Relaxed crystal structures

LiAlSi2O3N2 (P63/mmc), relaxed in r2SCAN:
{"group": "P6_3/mmc", "cell": {"a": 2.995, "c": 22.048}, "sites": [["Li", "2a", 0, 0, 0], ["O", "4f", "1/3", "2/3", 0.0538], ["Si", "4f", "1/3", "2/3", 0.1234], ["N", "4e", 0, 0, 0.1557], ["Al", "2b", 0, 0, 0.25], ["O", "2c", "1/3", "2/3", 0.25]]}

AlSi2B4O5N4(OH) (P-1), relaxed in r2SCAN:
{"group": "P-1", "cell": {"a": 5.04, "b": 5.038, "c": 16.557, "alpha": 91.31, "beta": 87.93, "gamma": 120.02}, "sites": [["Al", "2i", 0.3338, 0.6674, 0], ["Si", "2i", 0.6242, 0.6601, 0.1633], ["Si", "2i", 0.9675, 0.3466, 0.1632], ["O", "2i", 0.6094, 0.6185, 0.065], ["O", "2i", 0.9922, 0.3841, 0.065], ["O", "2i", 0.3686, 0.0012, 0.0601], ["O", "2i", 0.8833, 0.0039, 0.1861], ["O", "2i", 0.7173, 0.4265, 0.2007], ["O", "2i", 0.2949, 0.5819, 0.2007], ["H", "2i", 0.1914, 0.0017, 0.083], ["B", "2i", 0.428, 0.3312, 0.3957], ["B", "2i", 0.9279, 0.3314, 0.3962], ["B", "2i", 0.4277, 0.8312, 0.3959], ["B", "2i", 0.928, 0.8313, 0.3959], ["N", "2i", 0.0944, 0.6646, 0.3963], ["N", "2i", 0.5947, 0.6647, 0.3954], ["N", "2i", 0.0947, 0.1648, 0.3958], ["N", "2i", 0.5946, 0.1645, 0.396]]}

AlSi2B4O5N4(OH) (P-1), relaxed in HSEsol:
{"group": "P-1", "cell": {"a": 5.017, "b": 5.015, "c": 17.176, "alpha": 91.21, "beta": 88.16, "gamma": 120.01}, "sites": [["Al", "2i", 0.3339, 0.6678, 0], ["Si", "2i", 0.6266, 0.6599, 0.1564], ["Si", "2i", 0.9703, 0.3472, 0.1563], ["O", "2i", 0.6091, 0.6167, 0.0623], ["O", "2i", 0.9938, 0.3861, 0.0622], ["O", "2i", 0.3717, 0.0013, 0.0578], ["O", "2i", 0.8883, 0.0041, 0.1777], ["O", "2i", 0.7203, 0.4265, 0.1926], ["O", "2i", 0.2982, 0.5824, 0.1926], ["H", "2i", 0.1982, 0.0019, 0.0827], ["B", "2i", 0.4262, 0.3309, 0.3976], ["B", "2i", 0.9261, 0.331, 0.3979], ["B", "2i", 0.426, 0.8309, 0.3977], ["B", "2i", 0.9262, 0.831, 0.3978], ["N", "2i", 0.0927, 0.6643, 0.3979], ["N", "2i", 0.5928, 0.6643, 0.3974], ["N", "2i", 0.0928, 0.1644, 0.3977], ["N", "2i", 0.5928, 0.1643, 0.3978]]}

MgBeSi2O3N2 (P63/mmc), relaxed in r2SCAN:
{"group": "P6_3/mmc", "cell": {"a": 2.879, "c": 24.217}, "sites": [["Mg", "2a", 0, 0, 0], ["O", "4f", "1/3", "2/3", 0.0471], ["Si", "4f", "1/3", "2/3", 0.1151], ["N", "4e", 0, 0, 0.1355], ["Be", "2b", 0, 0, 0.25], ["O", "2c", "1/3", "2/3", 0.25]]}

AlSi2B4O5N4(OH) (P1), relaxed in r2SCAN:
{"group": "P1", "cell": {"a": 5.038, "b": 5.038, "c": 16.541, "alpha": 87.28, "beta": 91.77, "gamma": 119.99}, "sites": [["Al", "1a", 0.3315, 0.6642, 0], ["Al", "1a", 0.6648, 0.3309, 0], ["Si", "1a", 0.6438, 0.6285, 0.1636], ["Si", "1a", 0.9865, 0.3124, 0.1635], ["Si", "1a", 0.6554, 0.0372, 0.8366], ["Si", "1a", 0.3393, 0.38, 0.8363], ["O", "1a", 0.6168, 0.6067, 0.065], ["O", "1a", -0.0013, 0.3622, 0.0651], ["O", "1a", 0.3834, 0.9896, 0.0607], ["O", "1a", 0.9062, 0.9669, 0.1875], ["O", "1a", 0.7409, 0.387, 0.2003], ["O", "1a", 0.3191, 0.5434, 0.2008], ["O", "1a", 0.6225, 0.0082, 0.9349], ["O", "1a", 0.378, 0.3901, 0.9349], ["O", "1a", 0.9958, 0.6228, 0.9393], ["O", "1a", 0.9968, 0.1216, 0.8125], ["O", "1a", 0.4181, 0.7112, 0.7991], ["O", "1a", 0.5745, 0.2891, 0.7997], ["H", "1a", 0.2077, 0.9857, 0.0829], ["H", "1a", 0.9959, 0.8024, 0.9171], ["B", "1a", 0.3213, 0.943, 0.3958], ["B", "1a", 0.8212, 0.9429, 0.3959], ["B", "1a", 0.3213, 0.4431, 0.3959], ["B", "1a", 0.8211, 0.4429, 0.3958], ["B", "1a", 0.9945, 0.747, 0.6042], ["B", "1a", 0.4944, 0.747, 0.6042], ["B", "1a", 0.9944, 0.2469, 0.6041], ["B", "1a", 0.4946, 0.247, 0.6041], ["N", "1a", 0.4878, 0.2763, 0.396], ["N", "1a", 0.9879, 0.2763, 0.3956], ["N", "1a", 0.4881, 0.7764, 0.3959], ["N", "1a", 0.9879, 0.7762, 0.3957], ["N", "1a", 0.3278, 0.9138, 0.604], ["N", "1a", 0.8277, 0.9135, 0.6043], ["N", "1a", 0.3278, 0.4135, 0.6045], ["N", "1a", 0.8279, 0.4136, 0.6041]]}
